Relaxed point defects in AgCON (Cmcm)

Each is one defect in a periodic cell, named by the atoms that it adds and removes. Nearby atoms may have rearranged, and its site needn't be the most stable one. Unless it was free, the lattice is the bulk crystal's, which may come from another functional.

Cd in place of one Ag atom (Ag11C12CdN12O12, charge -1), loosely relaxed in r2SCAN+rVV10:
48
Lattice="-5.3459 -5.4927 5.8435 -5.3459 5.4927 5.8435 -5.3459 -5.4927 -5.8435" pbc="T T T"
C -5.179 -3.889 -3.815
N -3.39 -2.665 -1.501
C -9.205 -7.174 -1.361
N -9.25 -8.348 -1.244
N -7.223 -2.998 -1.187
C -7.212 -1.818 -1.229
O -7.244 -4.24 -1.136
Ag -9.35 -5.479 0.018
Ag -7.168 0.001 0.002
Ag -3.238 -0.016 -0.004
Cd -0.553 0.003 0.007
O -7.235 -6.747 1.146
O -9.316 -1.384 1.145
O -5.218 -1.336 1.204
C -5.151 -3.757 1.323
N -9.237 -2.625 1.282
N -5.189 -2.581 1.261
C -9.172 -3.797 1.408
O -10.837 -7.004 1.623
C -3.514 1.463 1.637
N -10.665 -8.224 1.858
O -1.802 -1.771 1.891
Ag -7.211 0.366 2.756
Ag -8.956 -5.34 2.865
Ag -3.659 -0.153 2.998
Ag -12.609 -5.864 3.082
Ag -10.367 -0.179 3.096
O -7.091 -3.732 3.949
N -7.145 -2.493 3.945
C -7.174 -1.311 4.043
N -5.308 2.764 4.004
C -8.854 -6.99 4.196
O -5.484 1.547 4.252
C -10.51 -1.74 4.494
O -8.587 1.604 4.531
O -10.572 -4.162 4.605
N -10.547 -2.917 4.551
O -14.653 -4.097 4.726
Ag -7.005 -0.006 5.845
Ag -10.609 -0.012 5.855
N -12.553 -2.497 7.04
C -12.534 -3.676 7.081
O -8.593 -1.641 7.129
N -8.744 -2.862 7.327
C -7.192 1.301 7.64
N -7.181 2.483 7.736
Ag -10.339 0.182 8.58
C -10.513 -1.571 9.675

One Ag vacancy (Ag19C20N20O20, net moment 1 μB), relaxed in r2SCAN+rVV10:
79
Lattice="0 -10.986 0 -8.9082 5.493 -5.8435 -17.8165 10.986 -23.3742" pbc="T T T"
O -25.138 15.143 -27.769
C -24.914 12.745 -27.687
N -25.029 13.916 -27.73
Ag -23.108 5.672 -26.393
C -23.153 4.07 -24.971
O -21.472 7.344 -24.989
N -21.339 8.566 -24.895
O -23.019 12.657 -24.903
N -23.099 13.881 -24.939
C -21.208 9.732 -24.812
Ag -19.837 5.487 -23.561
Ag -21.299 11.037 -23.102
O -18.269 0.969 -22.273
C -18.074 2.14 -22.204
C -19.741 7.061 -22.063
O -17.863 4.504 -22.025
N -19.637 8.232 -21.995
O -19.539 9.453 -21.932
N -17.669 3.222 -21.841
Ag -19.588 5.515 -20.571
Ag -15.837 5.628 -20.414
Ag -17.945 10.615 -20.37
O -16.232 1.548 -19.284
N -16.088 2.765 -19.166
C -15.935 3.927 -19.051
O -17.84 6.818 -18.981
N -17.841 8.049 -18.863
C -17.838 9.22 -18.749
Ag -14.317 0.128 -17.647
Ag -15.935 5.436 -17.537
N -15.95 8.228 -16.154
O -15.869 9.453 -16.176
O -12.56 -1.422 -16.07
C -14.359 1.586 -16.077
C -16.03 7.054 -16.135
N -12.562 -2.649 -15.964
N -14.289 2.762 -16.046
O -14.228 3.987 -16.012
C -12.56 7.164 -15.871
Ag -14.384 -0.003 -14.617
Ag -12.574 5.632 -14.361
O -10.488 -3.978 -13.363
N -10.585 -2.752 -13.327
C -10.695 -1.581 -13.284
O -12.461 1.494 -13.284
N -12.468 2.725 -13.192
C -14.367 -1.548 -13.114
C -12.482 3.897 -13.098
N -14.387 8.263 -13.078
Ag -10.806 -0.053 -11.777
Ag -8.927 5.411 -11.585
Ag -12.381 5.351 -11.512
O -9.014 -1.535 -10.271
C -10.748 1.479 -10.266
C -8.877 -3.935 -10.173
N -8.94 -2.761 -10.225
N -10.781 2.655 -10.237
O -10.812 3.879 -10.196
Ag -10.783 -0.12 -8.809
Ag -7.275 0.047 -8.79
Ag -8.807 -5.446 -8.688
C -8.889 3.747 -7.657
N -8.941 2.6 -7.455
C -7.247 -1.455 -7.261
O -8.978 1.358 -7.257
N -7.35 -2.627 -7.18
O -5.499 1.537 -7.202
O -7.463 -3.843 -7.079
Ag -5.521 -5.392 -5.902
Ag -7.232 0.165 -5.79
N -3.504 -8.242 -4.468
O -3.601 -7.012 -4.461
C -5.385 -3.766 -4.512
N -5.366 -2.591 -4.464
O -5.34 -1.363 -4.411
C -3.379 1.573 -4.423
Ag -2.822 0.631 -2.399
N -1.979 -8.389 -1.579
C -1.962 -7.221 -1.512
